Relaxed structures: Fm-3m NiSi2(110) on Pm-3m HfRu(110)

3 cells of NiSi2(110) on 4 of HfRu(110), with [1-1-2] along [001]; the film is strained by −2.2% and −2.2% in the plane and +2.0% along its normal. The learned potential PET-MAD placed the film on the substrate, for up to three pairs of terminations. DFT then relaxed up to 6 Å on each side of the interface, with the rest of the substrate held and the rest of the film rigid, and the same atoms of each slab alone.

The interface (24 Hf, 21 Ni, 24 Ru and 42 Si atoms), relaxed in r2SCAN+rVV10:
111
Lattice="6.4389 0 0 0 9.1059 0 0 0 38.4" pbc="T T F"
Hf 0.005 2.275 6.539
Hf 3.225 2.275 6.539
Hf 0.005 6.828 6.539
Hf 3.225 6.828 6.539
Ru 1.615 4.545 6.762
Ru 4.835 4.545 6.762
Ru 1.615 9.098 6.762
Ru 4.835 9.098 6.762
Hf 0.004 4.551 8.83
Hf 3.223 4.551 8.83
Hf 0.004 9.104 8.83
Hf 3.223 9.104 8.83
Ru 1.61 2.274 8.879
Ru 4.83 2.274 8.879
Ru 1.61 6.827 8.879
Ru 4.83 6.827 8.879
Ru 1.61 0 11.165
Ru 4.829 0 11.165
Hf 0 2.276 11.165
Hf 3.219 2.276 11.165
Ru 1.61 4.553 11.165
Ru 4.829 4.553 11.165
Hf 0 6.829 11.165
Hf 3.219 6.829 11.165
Hf 3.219 0 13.447
Hf 6.438 0 13.421
Ru 1.611 2.272 13.439
Ru 4.826 2.267 13.434
Hf 0 4.553 13.424
Hf 3.219 4.553 13.437
Ru 1.612 6.839 13.434
Ru 4.827 6.834 13.439
Hf 0.001 2.257 15.685
Ru 4.817 4.542 15.681
Ru 1.621 4.564 15.681
Hf 6.437 6.849 15.685
Ru 1.625 0.001 15.751
Ru 4.813 0 15.751
Hf 3.219 2.271 15.755
Hf 3.219 6.836 15.755
Ru 1.533 2.356 17.916
Hf -0.001 4.553 17.874
Ru 4.904 6.75 17.916
Hf 6.438 0 17.998
Ru 4.791 2.247 17.994
Ru 1.646 6.859 17.993
Hf 3.219 4.553 18.086
Hf 3.218 0.001 18.181
Si 3.27 2.356 20
Si 3.167 6.751 19.999
Si 5.303 0.986 20.211
Si 1.135 3.703 20.183
Si 5.301 5.403 20.182
Si 1.134 8.121 20.211
Ni 1.21 1.335 20.28
Ni 5.228 7.772 20.28
Ni 3.218 4.554 20.615
Si 0.081 2.234 22.097
Si 6.355 6.872 22.096
Si 2.162 0.75 22.2
Ni 4.32 1.546 22.241
Ni 6.437 4.553 22.176
Ni 2.116 7.56 22.241
Si 4.274 8.355 22.2
Si 4.291 3.813 22.34
Si 2.145 5.293 22.341
Si 5.353 0.768 24.126
Si 3.245 2.256 24.13
Si 1.045 3.82 24.123
Si 5.39 5.284 24.123
Si 3.19 6.848 24.13
Si 1.083 8.337 24.126
Ni 1.072 1.533 24.152
Ni 5.364 7.571 24.152
Ni 3.218 4.552 24.26
Si 2.124 0.772 26.087
Ni 4.29 1.516 26.087
Si 0.019 2.261 26.088
Si 4.271 3.808 26.087
Ni 6.437 4.551 26.087
Si 2.165 5.296 26.088
Si 6.417 6.843 26.087
Ni 2.144 7.587 26.087
Si 4.311 8.332 26.088
Si 5.358 0.763 27.996
Ni 1.072 1.516 27.997
Si 3.227 2.27 27.996
Si 1.066 3.798 27.996
Ni 3.218 4.552 27.997
Si 5.373 5.306 27.996
Si 3.212 6.833 27.996
Ni 5.364 7.587 27.997
Si 1.081 8.341 27.996
Ni 4.292 1.517 29.825
Ni 6.438 4.552 29.825
Ni 2.145 7.588 29.825
Si 2.132 0.77 29.977
Si 0.014 2.267 29.979
Si 4.278 3.805 29.977
Si 2.161 5.303 29.979
Si 6.425 6.84 29.977
Si 4.307 8.338 29.979
Ni 1.077 1.524 31.799
Ni 3.224 4.559 31.799
Ni 5.37 7.594 31.799
Si 5.294 0.818 31.908
Si 3.297 2.229 31.906
Si 1.002 3.853 31.908
Si 5.444 5.264 31.906
Si 3.148 6.889 31.908
Si 1.151 8.3 31.906

The strained slab of Fm-3m NiSi2(110) alone (21 Ni and 42 Si atoms), relaxed in r2SCAN+rVV10:
63
Lattice="6.4389 0 0 0 9.1059 0 0 0 25.6" pbc="T T F"
Si 5.29 0.82 6.971
Ni 1.071 1.518 7.031
Si 3.29 2.215 6.971
Si 0.998 3.855 6.971
Ni 3.217 4.553 7.031
Si 5.436 5.251 6.971
Si 3.144 6.891 6.971
Ni 5.363 7.588 7.031
Si 1.144 8.286 6.971
Si 2.121 0.781 8.872
Si 0.02 2.253 8.872
Si 4.268 3.817 8.872
Si 2.166 5.289 8.872
Si 6.414 6.852 8.872
Si 4.312 8.324 8.872
Ni 4.29 1.517 9.025
Ni 6.436 4.553 9.025
Ni 2.144 7.588 9.025
Si 5.343 0.774 10.873
Ni 1.07 1.517 10.871
Si 3.235 2.26 10.873
Si 1.051 3.809 10.873
Ni 3.216 4.552 10.871
Si 5.382 5.295 10.873
Si 3.197 6.844 10.873
Ni 5.363 7.587 10.871
Si 1.089 8.33 10.873
Si 2.122 0.771 12.802
Ni 4.288 1.515 12.802
Si 0.017 2.26 12.802
Si 4.269 3.807 12.802
Ni 6.434 4.55 12.802
Si 2.163 5.295 12.802
Si 6.415 6.842 12.802
Ni 2.142 7.585 12.802
Si 4.309 8.331 12.802
Si 5.356 0.762 14.71
Ni 1.069 1.515 14.712
Si 3.225 2.269 14.71
Si 1.064 3.797 14.71
Ni 3.216 4.551 14.712
Si 5.371 5.304 14.71
Si 3.21 6.832 14.71
Ni 5.362 7.586 14.712
Si 1.079 8.34 14.71
Ni 4.29 1.516 16.54
Ni 6.436 4.551 16.54
Ni 2.143 7.586 16.54
Si 2.13 0.769 16.691
Si 0.012 2.266 16.693
Si 4.276 3.804 16.691
Si 2.159 5.301 16.693
Si 6.422 6.839 16.691
Si 4.305 8.337 16.693
Ni 1.075 1.522 18.514
Ni 3.221 4.558 18.514
Ni 5.368 7.593 18.514
Si 5.292 0.817 18.623
Si 3.295 2.228 18.62
Si 0.999 3.852 18.623
Si 5.441 5.263 18.62
Si 3.146 6.888 18.623
Si 1.149 8.298 18.62
